Relaxed surfaces of BaMn3La12Al4S28 (P3)

Miller indices refer to the conventional cell with roughly a = 10.4 Å, c = 12.2 Å. A slab's termination, or an adsorbate's site, needn't be the most stable one. Unless it was free, the lattice is the bulk crystal's, which may come from another functional.

A (10-11) slab (8 Al, 2 Ba, 24 La, 6 Mn and 56 S atoms, net moment 10 μB), relaxed in r2SCAN with the first 41 atoms held:
96
Lattice="10.2952 0 0 5.1476 15.3044 0 0 0 30.3563" pbc="T T F"
S 12.225 5.952 12.254
La 7.803 3.773 12.491
S 4.851 4.092 12.728
Al 5.148 10.469 12.702
S 3.202 9.351 12.808
La 1.903 3.178 13.321
S 6.76 9.014 13.278
La 10.816 10.72 13.324
La 13.513 14.34 13.291
Ba 5.148 1.265 13.418
Al 10.295 6.307 13.375
La 4.652 6.934 13.359
S 5.148 12.282 14.001
S 0.365 0.652 14.14
La 7.65 13.762 14.097
S 10.689 13.778 14.139
S 9.94 4.363 14.471
S 10.295 8.104 14.662
S 6.812 5.927 15.147
S 7.207 2.313 15.21
Mn 5.148 3.955 15.346
S 8.703 11.303 15.355
S 3.385 2.013 15.628
S 3.181 5.621 15.573
S 12.218 10.97 15.82
La 7.772 8.7 16.142
S 4.82 8.79 16.22
Al 10.295 0.253 16.349
S 13.505 14.369 16.355
La 4.575 11.814 16.814
La 12.297 8.175 16.875
S 6.721 14.001 16.869
Mn 5.148 6.325 17.044
Al 10.295 11.314 16.963
La 5.738 0.499 17.059
La 8.297 4.257 17.094
S 10.295 2.083 17.66
La 2.495 3.756 17.792
S 10.629 5.784 17.785
S 5.45 3.942 17.915
S 9.965 9.363 18.062
S 8.659 0.912 8.009
S 12.069 10.924 8.001
Mn 10.23 9.318 8.146
S 9.288 7.198 8.242
S 1.951 0.623 8.441
S 8.36 10.802 8.429
S 10.071 13.973 8.987
La 12.932 13.901 9.061
S 3.027 4.051 9.449
Al 10.285 1.011 9.508
La 4.476 1.512 9.492
Mn 10.333 11.548 9.701
La 7.3 13.314 9.674
S 6.588 3.707 9.787
La 10.73 5.442 9.843
La 13.344 9.499 10.049
Al 4.861 4.925 10.312
S 5.031 7.161 10.412
La 7.698 8.785 10.397
S 5.493 10.862 10.473
S 10.597 9.176 10.779
S 4.894 14.409 10.785
S 10.198 2.833 10.999
S 6.875 0.493 11.213
S 12.341 12.254 11.386
Mn 10.34 13.868 11.548
S 3.051 0.232 11.708
S 8.704 6.29 11.758
S 8.647 12.033 11.828
S 10.392 13.129 18.235
S 6.734 10.737 18.442
S 7.116 7.064 18.474
Mn 5.129 8.885 18.821
S 3.565 1.036 18.983
S 3.504 6.773 19.026
S 13.411 10.474 18.988
S 7.175 0.784 19.488
La 7.901 13.549 19.708
Al 10.34 5.408 20.017
S 8.393 4.218 20.125
La 9.813 1.7 20.345
La 8.215 9.11 20.347
La 5.721 5.377 20.439
La 12.33 13.2 20.449
S 1.49 3.768 20.545
Al 5.156 1.173 20.623
S 5 14.107 20.705
La 12.851 8.778 21.092
S 10.36 7.294 21.254
S 5.468 8.449 21.416
S 8.261 11.499 21.628
S 10.061 14.469 21.596
S 5.192 3.065 21.743
S 12.705 11.193 22.393
Ba 5.416 11.529 22.486

A (10-11) slab (8 Al, 2 Ba, 24 La, 6 Mn and 56 S atoms, net moment 8 μB), relaxed in r2SCAN with the first 37 atoms held:
96
Lattice="10.2952 0 0 5.1476 15.3044 0 0 0 29.8091" pbc="T T F"
S 12.225 5.952 12.254
La 7.803 3.773 12.491
S 4.851 4.092 12.728
Al 5.148 10.469 12.702
S 3.202 9.351 12.808
La 1.903 3.178 13.321
S 6.76 9.014 13.278
La 10.816 10.72 13.324
La 13.513 14.34 13.291
Ba 5.148 1.265 13.418
Al 10.295 6.307 13.375
La 4.652 6.934 13.359
S 5.148 12.282 14.001
S 0.365 0.652 14.14
La 7.65 13.762 14.097
S 10.689 13.778 14.139
S 9.94 4.363 14.471
S 10.295 8.104 14.662
S 6.812 5.927 15.147
S 7.207 2.313 15.21
Mn 5.148 3.955 15.346
S 8.703 11.303 15.355
S 3.385 2.013 15.628
S 3.181 5.621 15.573
S 12.218 10.97 15.82
La 7.772 8.7 16.142
S 4.82 8.79 16.22
Al 10.295 0.253 16.349
S 13.505 14.369 16.355
La 4.575 11.814 16.814
La 12.297 8.175 16.875
S 6.721 14.001 16.869
Mn 5.148 6.325 17.044
Al 10.295 11.314 16.963
La 5.738 0.499 17.059
La 8.297 4.257 17.094
S 10.295 2.083 17.66
S 8.658 0.84 8.072
S 12.12 7.521 8.14
S 12.024 10.961 8.073
Mn 10.375 9.065 8.224
S 8.902 7.3 8.324
S 8.523 10.666 8.392
S 1.942 0.57 8.498
S 10.064 13.93 9.049
La 12.945 13.812 9.105
La 4.481 1.485 9.492
Al 10.28 0.998 9.579
S 3.025 3.952 9.563
La 10.767 5.628 9.739
Mn 10.351 11.478 9.739
La 7.299 13.255 9.676
S 6.604 3.665 9.799
La 13.306 9.289 9.968
Al 4.874 4.893 10.283
La 7.678 8.816 10.421
S 5.1 7.102 10.491
S 5.469 10.848 10.466
S 4.914 14.374 10.843
S 10.547 9.182 10.906
S 10.212 2.843 11.029
S 6.885 0.483 11.251
S 12.324 12.278 11.478
Mn 10.336 13.853 11.545
S 3.042 0.22 11.76
S 8.693 6.293 11.793
S 8.605 12.036 11.887
La 2.484 3.745 17.847
S 5.44 3.972 17.944
S 10.628 5.785 17.86
S 10.009 9.375 18.098
S 10.277 13.158 18.202
S 7.121 7.142 18.527
S 3.536 1.103 18.956
Mn 5.156 8.819 18.962
S 6.735 10.937 18.954
S 3.462 6.892 19.113
S 13.533 10.697 19.245
La 7.753 13.79 19.545
S 7.045 0.613 19.639
Al 10.298 5.292 20.046
S 8.316 4.171 20.114
La 9.727 1.683 20.341
La 8.392 9.015 20.418
La 5.693 5.381 20.475
La 11.908 13.039 20.503
S 1.451 3.681 20.591
Al 5.037 1.151 20.684
S 5.101 14.212 20.72
La 12.475 8.839 21.023
S 10.268 7.083 21.391
S 10.433 10.745 21.432
S 5.585 8.344 21.486
S 9.707 14.437 21.638
Ba 5.233 11.359 21.707
S 5.119 3.049 21.78

A (01-11) slab (8 Al, 2 Ba, 24 La, 6 Mn and 56 S atoms, net moment 10 μB), relaxed in r2SCAN with the first 36 atoms held:
96
Lattice="10.2952 0 0 -5.1476 15.3044 0 0 0 29.8409" pbc="T T F"
S 5.148 15.156 12.249
Mn 5.148 4.233 12.765
La 1.903 2.067 12.851
La -1.999 5.986 13.04
Al 0 9.016 12.993
La 5.669 9.686 12.955
La -0.573 13.343 13.04
S 3.555 11.797 13.056
S -3.225 12.13 13.521
S 5.45 6.663 13.602
Al 5.148 13.323 13.562
La 2.495 6.487 13.739
S -1.946 8.758 14.086
S 7.207 3.577 14.276
S 1.612 9.095 14.556
S 1.72 14.503 14.593
Ba 5.148 1.544 14.692
S 3.385 3.877 14.694
S -2.113 14.9 15.147
S 0 5.824 15.281
S 0.365 2.031 15.505
S -0.328 11.809 15.714
La 2.625 11.706 15.773
S 4.817 13.737 15.762
S 5.148 10.113 15.863
La -3.146 12.232 16.507
Al 0 3.994 16.592
La 5.738 4.746 16.588
S 3.573 6.783 16.627
La -0.496 8.503 16.552
Mn 0 14.179 16.606
La 8.365 0.708 16.764
S 7.077 7.141 17.127
Al 5.148 8.317 17.151
La 2.503 1.285 17.57
S 5.541 1.331 17.568
S 2.922 9.555 8.093
S 5.319 0.95 8.322
S -0.678 8.586 8.334
S 0.388 12.334 8.341
S 4.908 6.424 8.523
S 0.024 4.991 8.559
La 7.884 6.528 8.806
S 8.988 1.451 9.186
La 1.799 7.28 9.267
Mn 4.874 9.045 9.288
La 4.494 3.314 9.375
Al 0.107 14.316 9.379
La -1.816 10.942 9.499
S 5.522 11.733 9.626
La -4.481 14.655 9.624
S 1.993 1.93 9.828
Al 0.078 3.133 9.791
La 2.522 11.444 10.164
S -1.882 13.842 10.489
S 6.957 8.49 10.635
S 6.854 4.581 10.808
Mn 5.012 6.614 11.003
S 1.647 14.159 11.055
S 3.12 5.003 11.308
S 3.462 8.639 11.348
La 7.757 1.58 11.686
S 0.027 10.84 11.692
S 4.8 1.882 11.828
S 0.266 7.148 11.778
S -0.335 3.529 12.008
S 8.377 3.629 17.722
S 1.616 9.904 18.035
S 1.993 13.508 18.036
S 1.626 3.982 18.171
Mn -0.042 11.744 18.281
S -2.028 10.127 18.413
S -1.64 13.792 18.497
S 0.05 0.597 19.013
S -0.315 7.045 19.132
S 5.415 12.274 19.073
S 4.778 8.692 19.383
S 5.272 4.997 19.501
La 2.533 6.569 19.504
Al 5.416 2.803 19.887
La 7.245 7.431 19.851
La -0.383 3.227 20.116
Mn -0.007 9.31 20.204
La 3.004 11.173 20.153
La 0.656 14.79 20.219
S 3.657 1.601 20.348
Al 5.13 14.086 20.463
S 7.253 2.033 20.818
La -2.608 11.748 20.754
S 0.226 11.87 20.785
S 3.127 13.747 21.416
S 2.046 8.751 21.479
S 1.163 4.942 21.643
S -1.942 9.028 21.892
S -3.531 13.992 21.941
Ba 0.22 7.243 23.122

A (10-10) slab (8 Al, 2 Ba, 24 La, 6 Mn and 56 S atoms, net moment 10 μB), relaxed in r2SCAN with the first 50 atoms held:
96
Lattice="10.2952 0 0 0 12.439 0 0 0 33.4751" pbc="T T F"
S 8.349 1.725 12.396
S 8.357 7.87 12.356
S 1.612 1.725 12.974
S 1.574 7.87 12.987
S 3.555 4.796 13.329
S 3.573 11.079 13.311
S 7.07 4.796 13.901
S 7.077 11.079 13.926
La 9.722 6.061 14.217
La 9.799 0.082 14.252
S 5.148 1.792 14.63
Al 5.148 5.741 14.63
S 5.148 7.995 14.63
Al 5.148 12.021 14.63
La 2.655 9.446 15.388
S 9.998 9.843 15.395
La 2.625 3.139 15.485
S 9.968 3.257 15.496
S 1.72 6.099 16.155
S 1.664 0.304 16.292
La 7.149 3.139 16.387
La 7.05 9.446 16.41
S 4.817 4.796 16.659
S 4.793 11.079 16.653
S 8.329 0.304 16.816
S 8.182 6.099 16.836
Mn 0 1.733 17.602
Mn 0 4.663 17.602
Ba 0 7.948 17.602
Mn 0 11.257 17.602
S 1.987 3.257 18.371
S 2.06 9.843 18.448
S 5.481 1.725 18.519
S 5.512 7.87 18.546
La 3.149 0.082 18.847
La 3.218 6.061 18.798
S 8.636 3.257 18.938
S 8.532 9.843 18.962
La 7.642 0.082 19.706
S 0.303 0.304 19.698
S 0.393 6.099 19.815
La 7.65 6.061 19.79
Al 5.148 2.572 20.574
S 5.148 4.802 20.574
Al 5.148 8.833 20.574
S 5.148 11.084 20.574
La 0.521 3.139 20.934
La 0.59 9.446 21.008
S 3.202 1.725 21.312
S 3.21 7.87 21.272
Ba 4.738 8.342 7.828
S 3.861 0.266 7.88
S 3.176 5.915 7.943
Mn 5.043 1.871 9.028
Mn 4.89 4.759 8.975
Mn 5.137 11.342 9.196
S 6.897 3.51 9.256
S 7.065 9.97 9.344
S 0.25 1.558 9.578
S 0.217 7.696 9.607
S 3.488 9.821 10.088
S 3.462 3.238 10.21
La 8.242 6.108 10.19
La 8.309 12.419 10.2
S 5.451 6.639 10.57
La 2.474 0.067 10.723
La 2.438 6.104 10.732
S 5.515 0.408 11.005
Al 0.021 2.507 11.597
Al 0.023 8.739 11.596
S 0.022 11.001 11.641
S 10.263 4.746 11.652
La 5.643 9.342 11.992
La 5.618 3.118 12.1
S 6.815 7.941 21.804
S 6.765 1.721 21.868
S 8.699 10.954 22.23
S 8.609 4.679 22.293
S 1.91 4.987 22.83
S 1.925 11.209 22.817
La 4.968 6.187 23.223
La 4.903 12.343 23.176
S 10.249 1.67 23.533
S 10.224 7.889 23.48
Al 10.14 5.635 23.635
Al 10.156 11.873 23.653
La 7.62 2.892 24.44
La 7.618 9.232 24.392
S 4.715 9.608 24.426
S 4.766 3.466 24.522
La 2.022 3.144 24.784
La 2.001 9.307 24.782
S 6.896 0.251 25.008
S 6.894 6.652 25.062
S 10.081 4.601 25.626
S 10.124 10.821 25.633

A (02-21) slab (12 Al, 3 Ba, 36 La, 9 Mn and 84 S atoms, net moment 15 μB), relaxed in r2SCAN with the first 53 atoms held:
144
Lattice="10.2952 0 0 -5.1476 26.4275 0 0 0 28.2621" pbc="T T F"
Al 0 24.035 11.899
La 1.903 11.498 11.969
La 2.503 21.162 12.097
S 5.541 21.206 12.107
La -4.558 24.759 12.101
S 3.488 18.235 12.241
S 0.334 16.651 12.363
Mn 5.148 13.605 12.48
S 8.721 0.28 12.697
S 0 3.692 12.876
S 6.867 8.262 12.858
S -1.938 23.365 12.881
La 4.652 1.955 13.097
La 7.772 5.248 13.226
S 4.82 5.364 13.197
La -1.999 15.215 13.226
S 1.93 0.487 13.276
S 0 20.241 13.259
S 3.035 8.491 13.499
S 1.574 23.578 13.475
Al 0 1.611 13.621
Ba 5.148 10.49 13.597
S -0.33 7.205 13.773
S 7.207 12.559 13.754
La 2.495 15.505 14.035
S 5.45 15.711 13.952
Al 0 18.142 14.011
La 2.002 5.553 14.076
S 3.385 12.733 14.238
La 5.669 18.796 14.159
S 0.365 10.735 14.512
Mn 5.148 7.398 14.705
S 3.555 20.799 14.834
S 6.812 2.853 14.942
S -1.946 17.594 14.992
S 5.148 24.25 14.979
S -0.297 26.247 15.076
La -0.573 22.29 15.243
La 2.655 25.871 15.204
S 0 14.445 15.336
S 3.181 3.029 15.435
La 8.365 9.118 15.359
S -3.225 20.992 15.373
S 1.612 17.789 15.536
Mn 5.148 4.64 15.693
Al 5.148 22.128 15.74
S 9.94 1.408 15.844
S 7.135 6.333 15.903
Al 0 12.325 16.096
La -3.245 26.216 16.165
La 2.503 9.452 16.293
S 5.541 9.496 16.303
La 5.738 13.049 16.298
S 0.194 7.004 7.88
S 5.473 1.82 8.202
La 7.766 6.449 8.203
S 8.526 3.657 8.348
S -1.402 11.958 8.293
La 0.655 9.72 8.453
Ba 4.852 22.124 8.503
S -0.083 15.605 8.622
S -3.522 19.886 8.775
Mn -4.875 25.579 8.819
S 5.062 5.564 8.868
S 1.962 12.468 8.867
S 4.72 16.754 8.971
La 4.399 13.915 9.165
La -2.431 17.215 9.24
S 0.554 1.336 9.297
S 6.8 8.856 9.281
Al -0.02 13.471 9.276
La 3.342 0.523 9.411
S 3.006 20.079 9.47
S -3.089 24.293 9.495
S -0.359 18.977 9.647
Al 5.191 3.53 9.698
La 0.557 4.383 9.668
La 7.847 1.205 9.767
S 3.6 24.703 9.832
S 2.878 9.435 9.905
La 1.876 17.409 9.941
S 0.436 22.496 10.374
Mn 5.091 19.279 10.453
La 7.722 11.238 10.699
S 6.818 14.615 10.703
S 3.227 2.983 10.751
S 8.772 6.08 10.76
La 4.642 7.597 10.848
S 4.858 11.772 10.919
La -1.894 20.915 10.964
S -0.242 9.644 11.137
S 1.921 6.309 11.235
S 0.156 26.197 11.264
S 6.684 3.147 11.389
S 3.068 14.76 11.371
Mn 5.123 16.43 11.443
S -0.361 13.175 11.531
Al 0.039 7.471 11.584
S -3.193 18.006 11.816
S 3.526 6.536 16.451
Mn 4.938 1.848 16.586
S 0.246 5.1 16.563
S 3.659 15.032 16.907
S -1.955 11.761 17.121
S 1.57 23.329 17.065
La -0.482 16.741 17.244
S 5.291 18.321 17.222
S -0.146 19.965 17.201
La 8.192 3.803 17.432
S 7.187 15.236 17.441
La 2.771 19.684 17.398
S 0.022 8.554 17.52
S 1.618 11.949 17.683
Al 5.198 16.252 18.014
S 4.899 21.732 17.993
La 2.321 3.935 18.134
S 5.374 3.996 18.146
La -2.907 20.181 18.065
S -1.837 22.932 18.085
S 7.554 0.091 18.248
S 3.261 1.127 18.284
Al 9.689 0.75 18.375
Al 0.005 6.43 18.438
La 5.707 6.951 18.362
Mn 0.228 21.914 18.518
S -4.616 25.31 18.646
Al 5.396 10.247 18.729
La 3.378 23.726 19.009
Ba -0.317 25.344 19.034
S 3.622 9.046 19.071
S 5.122 12.474 19.081
S 1.744 17.276 19.051
La -0.542 10.725 19.248
S -0.187 2.639 19.288
S 8.265 5.95 19.265
La 2.514 14.313 19.28
S 7.233 9.438 19.632
S -1.801 18.053 19.595
Mn 0.318 19.103 19.648
S 1.687 6.012 19.783
La 7.268 14.198 19.946
S 1.77 21.101 20.035
S -0.311 13.555 20.188
S 4.928 15.784 20.204
